Relaxed point defects in CoGaSn (F-43m)

Each is one defect in a periodic cell, named by the atoms that it adds and removes. Nearby atoms may have rearranged, and its site needn't be the most stable one. Unless it was free, the lattice is the bulk crystal's, which may come from another functional.

One interstitial H atom (Co16Ga16HSn16, net moment 6.5 μB), relaxed in r2SCAN with the lattice free:
49
Lattice="-5.9151 5.9151 5.8644 -5.8976 -5.8976 5.8644 5.8976 5.8976 5.8644" pbc="T T T"
Co 0.042 2.909 2.9
Sn -1.465 -1.462 4.389
Ga -1.472 1.448 4.396
Sn -1.391 4.342 4.404
Ga 1.503 4.423 4.396
Co -2.947 -2.922 5.856
Co -2.952 2.928 5.856
Ga -7.385 -1.459 7.349
Sn -4.43 -1.461 7.322
Ga -4.438 1.484 7.329
Sn -1.469 1.468 7.322
Ga -7.385 4.43 7.329
Sn -4.428 4.44 7.302
Ga -1.49 4.441 7.307
Sn 1.483 4.42 7.322
Sn -7.403 1.465 7.363
Co -2.95 0.003 8.786
Co -5.893 2.975 8.785
Co -0.044 2.995 8.765
Co -2.959 5.91 8.778
Co 2.948 5.901 8.786
Co -0.024 8.844 8.785
Co -8.856 0.012 8.941
Sn -1.485 -1.481 10.254
Ga -7.327 1.542 10.281
Sn -4.415 1.488 10.254
Ga -1.505 1.481 10.261
Sn 1.389 1.562 10.269
Ga -4.429 4.439 10.265
Sn -1.492 4.443 10.266
Ga 1.47 4.456 10.261
Sn -4.425 7.376 10.266
Ga -1.488 7.38 10.265
Sn 1.463 7.366 10.254
Ga 1.409 10.278 10.281
H -8.856 0.012 10.407
Co -5.875 0.006 11.72
Co -0.025 0.001 11.72
Co -2.963 2.973 11.738
Co -5.895 5.905 11.738
Co -0.022 5.914 11.738
Co -2.954 8.846 11.738
Ga -10.324 1.48 13.172
Sn -7.387 1.481 13.166
Ga -4.43 1.492 13.193
Sn -1.485 1.484 13.187
Ga -7.377 4.438 13.193
Sn -4.412 4.457 13.227
Ga -4.43 7.381 13.213

One interstitial He atom (Co27Ga27HeSn27, net moment 3.9 μB), relaxed in r2SCAN with the lattice free:
82
Lattice="0 8.8291 8.8291 8.8413 -0.0031 8.8323 -17.681 17.6724 -17.6724" pbc="T T T"
Sn -16.188 19.14 -13.261
Ga -13.241 16.196 -10.317
Sn -13.244 19.14 -10.318
Sn -16.188 22.083 -10.318
Co -11.769 14.725 -8.843
Sn -10.295 13.251 -7.378
Ga -10.299 16.195 -7.373
Ga -13.241 19.139 -7.374
Sn -10.298 19.139 -7.373
Sn -13.243 22.08 -7.378
Sn -7.381 16.165 -7.343
Co -8.839 14.705 -5.883
Co -11.769 17.665 -5.903
Ga -7.348 10.304 -4.435
Sn -7.344 13.25 -4.428
Sn -10.295 16.2 -4.429
Ga -7.346 16.195 -4.425
Ga -10.294 19.141 -4.432
Ga -13.238 22.082 -4.432
Sn -10.298 22.082 -4.431
Sn -13.243 25.029 -4.429
Co -5.876 8.832 -2.95
Co -5.874 14.722 -2.956
Co -8.821 17.667 -2.955
Co -11.767 20.612 -2.961
Sn -4.374 7.326 -1.512
Ga -4.379 10.328 -1.506
Ga -7.348 13.257 -1.482
Sn -4.403 13.253 -1.481
Sn -7.348 16.193 -1.483
Sn -10.296 19.136 -1.485
Ga -7.346 19.137 -1.487
Ga -10.294 22.083 -1.49
Sn -10.298 25.024 -1.488
Co -2.935 8.832 -0.01
Co -5.876 11.772 -0.01
Co -5.874 17.666 -0.015
Co -8.821 20.606 -0.016
Ga 1.469 1.494 1.491
Ga -1.454 4.416 1.468
Sn -1.453 7.359 1.463
Sn -4.374 10.334 1.496
Ga -1.449 10.303 1.463
Ga -4.4 13.253 1.46
Ga -7.347 16.192 1.459
Sn -4.404 16.192 1.459
Sn -7.348 19.134 1.458
Ga -7.346 22.075 1.456
Co 0.016 2.947 2.942
Co 0.02 8.829 2.932
Co -2.91 11.793 2.95
Co -5.876 14.72 2.931
Co -5.874 20.607 2.928
Ga 1.491 4.414 4.408
Ga -1.454 7.354 4.406
Sn 1.491 7.358 4.403
Sn -1.457 10.293 4.404
Sn -4.411 13.246 4.405
Ga -1.455 13.247 4.404
Ga -4.4 16.19 4.398
Sn -4.403 19.132 4.397
Co 2.965 2.938 5.883
Co 0.016 5.88 5.875
Co 0.001 11.79 5.861
Co -2.91 14.701 5.858
Ga 1.469 7.331 7.328
Sn 1.462 10.331 7.32
Ga -1.449 16.188 7.348
Ga 4.438 4.408 7.353
Ga -1.457 10.3 7.351
Sn -1.457 13.247 7.357
Co 5.912 2.937 8.825
Co 2.965 5.889 8.826
Co 0.025 8.829 8.822
He 2.966 8.828 8.823
Co 0.02 14.719 8.821
Ga 4.462 7.332 10.319
Sn 1.491 13.248 10.293
Co 5.914 5.88 11.771
Co 2.965 8.825 11.762
Ga 4.438 10.298 13.243
Co 5.912 8.826 14.714
